Relaxed structures from a DFT study of N on As's site next to a vacancy of As in GaAs (F-43m)

They can include metastable forms and reference structures, such as a clean host or a free molecule. Learned potentials proposed many of the starting structures, and made any amorphous part.

A periodic cell (As126Ga128N, charge -1), relaxed in r2SCAN:
255
Lattice="-11.3358 11.3358 11.3358 11.3358 -11.3358 11.3358 11.3358 11.3358 -11.3358" pbc="T T T"
Ga 8.545 11.37 -8.533
As 12.74 7.091 -7.085
As 9.913 9.926 -7.091
As 7.108 12.767 -7.097
Ga 8.467 8.504 -5.684
Ga 14.162 8.505 -5.664
Ga 5.673 16.992 -5.649
As 9.851 7.051 -4.274
As 7.078 9.939 -4.259
As 12.737 9.911 -4.236
As 4.252 12.769 -4.244
As 4.25 18.407 -4.241
Ga 8.309 5.599 -2.98
Ga 14.159 5.658 -2.851
Ga 5.648 8.495 -2.881
Ga 17.012 2.849 -2.849
Ga 11.292 8.472 -2.847
Ga 8.5 11.341 -2.833
Ga 2.822 11.366 -2.814
Ga 5.68 14.173 -2.816
Ga 2.83 16.995 -2.826
As 4.253 4.158 -1.544
As 9.823 4.253 -1.512
As 7.049 7.067 -1.463
As 12.74 1.427 -1.429
As 15.588 4.261 -1.421
As 12.73 7.064 -1.438
As 4.248 9.921 -1.433
As 9.909 9.912 -1.42
As 1.392 12.765 -1.384
As 7.107 12.762 -1.395
As 4.251 15.583 -1.4
As 1.413 18.416 -1.414
Ga 8.431 2.828 -0.083
Ga 5.645 5.602 -0.085
Ga 11.272 5.649 -0.059
Ga 11.33 0.01 -0.001
Ga 17.012 0.033 -0.019
Ga 2.846 2.837 -0.045
Ga 14.161 2.842 -0.013
Ga 2.832 8.491 -0.022
Ga 8.481 8.479 -0.03
Ga 14.157 8.471 -0.009
Ga 5.67 11.333 -0.004
Ga 11.335 11.325 0.008
Ga 2.824 14.177 0.021
Ga 5.677 16.991 0.023
As 12.753 -1.394 1.422
As 18.455 -1.357 1.385
As -1.354 1.43 1.364
As 4.249 1.407 1.391
As 9.873 1.431 1.372
As 15.586 1.435 1.41
As 1.436 4.25 1.394
As 7.056 4.232 1.387
As 12.717 4.255 1.383
As -1.406 7.074 1.407
As 4.257 7.052 1.371
As 9.886 7.058 1.395
As 1.411 9.91 1.412
As 7.093 9.914 1.407
As 12.724 9.86 1.403
As 4.251 12.749 1.422
As 1.398 15.592 1.431
Ga 5.674 -2.831 2.83
Ga 11.364 -2.83 2.846
Ga 17.044 -2.764 2.793
Ga 2.839 -0.001 2.823
Ga 8.499 0.003 2.827
Ga 14.173 0.02 2.841
Ga 0.023 2.842 2.82
Ga 5.654 2.818 2.822
Ga 11.302 2.839 2.807
Ga 17.018 2.842 2.823
Ga 8.473 5.647 2.816
Ga -2.825 5.666 2.831
Ga 2.843 5.664 2.821
Ga 14.154 5.658 2.82
Ga -0.001 8.492 2.836
Ga 5.668 8.481 2.808
Ga 11.31 8.46 2.825
Ga 2.828 11.328 2.833
Ga 8.527 11.335 2.831
Ga 5.675 14.163 2.842
Ga 2.827 17.023 2.823
Ga -0.017 19.836 2.823
Ga -2.886 11.314 2.888
Ga -0.03 14.172 2.852
As 18.376 -4.224 4.226
As 15.587 -1.397 4.249
As 12.73 1.436 4.241
As 9.898 4.249 4.248
As -1.403 4.25 4.249
As 7.076 7.072 4.247
As 4.253 9.904 4.24
As 9.919 9.895 4.249
As 1.406 12.748 4.249
As -1.464 15.587 4.248
As 4.25 15.598 4.242
As 7.099 -4.249 4.25
As 12.802 -4.224 4.266
As 4.251 -1.419 4.252
As 9.927 -1.408 4.252
As 1.422 1.414 4.25
As 7.078 1.415 4.252
As 4.25 4.244 4.251
As 15.584 4.248 4.251
As -4.253 7.072 4.259
As 1.425 7.078 4.251
As 12.743 7.065 4.251
As -1.424 9.903 4.264
As 7.097 12.743 4.253
As -4.319 12.678 4.365
Ga 5.675 -5.662 5.664
Ga 8.538 -2.852 5.673
Ga 14.136 -2.773 5.704
Ga -0.001 -0.001 5.672
Ga 5.672 -0.009 5.677
Ga 11.314 0.031 5.677
Ga 17.002 0.02 5.654
Ga -2.819 2.838 5.676
Ga 2.834 2.83 5.677
Ga 8.479 2.843 5.678
Ga 14.15 2.841 5.677
Ga 0.004 5.67 5.678
Ga 5.66 5.664 5.676
Ga 11.322 5.66 5.675
Ga -2.864 8.51 5.679
Ga 2.833 8.501 5.674
Ga 8.499 8.489 5.67
Ga 14.168 8.488 5.661
Ga -0.022 11.344 5.676
Ga 5.673 11.323 5.666
Ga 11.357 11.307 5.656
Ga -2.916 14.186 5.663
Ga 2.828 14.173 5.656
Ga -0.032 16.997 5.65
Ga -5.819 11.448 5.922
As -4.566 15.575 6.836
As 15.559 -4.245 7.031
As 9.986 -4.291 7.063
As 4.25 -4.248 7.087
As 7.1 -1.429 7.093
As 12.728 -1.362 7.109
As -1.403 1.425 7.101
As 4.252 1.411 7.101
As 9.891 1.433 7.106
As 12.722 4.243 7.114
As -4.223 4.252 7.113
As 1.424 4.253 7.103
As 7.079 4.263 7.107
As -1.423 7.091 7.098
As 4.249 7.085 7.099
As 9.941 7.104 7.1
As -4.294 9.915 7.123
As 1.41 9.921 7.09
As 7.089 9.91 7.094
N -7.012 12.648 7.068
As -1.461 12.763 7.075
As 4.253 12.757 7.075
As 1.399 15.584 7.069
Ga -8.242 11.533 8.243
Ga -5.882 13.934 8.198
Ga 14.168 -5.703 8.432
Ga 8.538 -5.672 8.483
Ga 5.671 -2.831 8.514
Ga 11.338 -2.833 8.502
Ga 2.828 -0.001 8.53
Ga 8.486 0.007 8.531
Ga 0.02 2.833 8.537
Ga 5.655 2.841 8.534
Ga 2.85 5.66 8.533
Ga 8.508 5.684 8.531
Ga -5.656 8.466 8.534
Ga 0.008 8.491 8.52
Ga 5.672 8.493 8.527
Ga 11.394 8.545 8.496
Ga -2.843 11.318 8.509
Ga 2.833 11.342 8.499
Ga 8.523 11.347 8.486
Ga -0.03 14.165 8.481
Ga 11.285 2.843 8.556
Ga -2.785 5.654 8.551
As 9.995 -7.102 9.846
As -7.08 9.969 9.837
As -4.338 12.754 9.806
As 7.101 -4.262 9.91
As 12.77 -4.27 9.882
As 4.249 -1.417 9.947
As 9.912 -1.421 9.929
As -4.232 7.059 9.947
As 1.435 7.083 9.949
As -1.412 9.914 9.926
As 4.254 9.932 9.924
As 9.938 9.927 9.903
As 7.101 12.772 9.895
As 1.437 1.43 9.968
As 7.06 1.42 9.962
As 9.844 4.239 10
As -1.338 4.262 9.999
As 4.254 4.251 9.968
As 7.077 7.07 9.959
Ga 8.553 -8.492 11.289
Ga 5.676 -5.659 11.341
Ga 11.351 -5.672 11.309
Ga 8.497 -2.842 11.344
Ga 11.311 5.673 11.348
Ga -8.499 8.541 11.287
Ga 8.514 8.512 11.33
Ga -5.663 11.327 11.299
Ga 5.652 0.013 11.398
Ga 11.301 0.006 11.365
Ga -2.789 2.831 11.371
Ga 2.844 2.852 11.431
Ga 5.678 5.644 11.429
Ga -2.813 8.489 11.351
Ga 2.84 8.516 11.358
Ga 8.367 2.854 11.479
Ga 0.13 5.653 11.469
As 7.113 -7.088 12.729
As -7.086 7.109 12.73
As -9.917 9.92 12.737
As -4.247 9.92 12.742
As 4.253 -4.241 12.775
As 7.075 -1.435 12.773
As -1.35 1.433 12.798
As 4.216 1.4 12.847
As 9.864 1.412 12.801
As -4.23 4.244 12.775
As -1.386 7.081 12.778
As 4.276 7.13 12.778
As 9.885 7.072 12.766
As 6.858 4.156 12.995
As 1.639 4.331 12.978
Ga 5.656 -2.805 14.229
Ga 2.774 -0.069 14.169
Ga 0.128 2.847 14.227
Ga 8.417 5.65 14.162
Ga -2.8 5.659 14.193
Ga 3.259 5.732 14.562
Ga 5.239 2.722 14.711
As -1.368 4.24 15.597
As 4.244 -1.369 15.663
As 1.497 1.374 15.656
Ga 5.239 5.698 16.55
Ga 3.417 2.49 16.906
Ga -2.805 2.828 16.996
Ga 0.129 5.607 16.994
As 1.678 4.11 18.237
As 1.504 -1.361 18.414
As -1.382 1.412 18.403
As -4.234 4.255 18.405
Ga 0.133 2.842 19.724
As 1.533 1.408 21.135
Ga 0.075 0.01 22.592
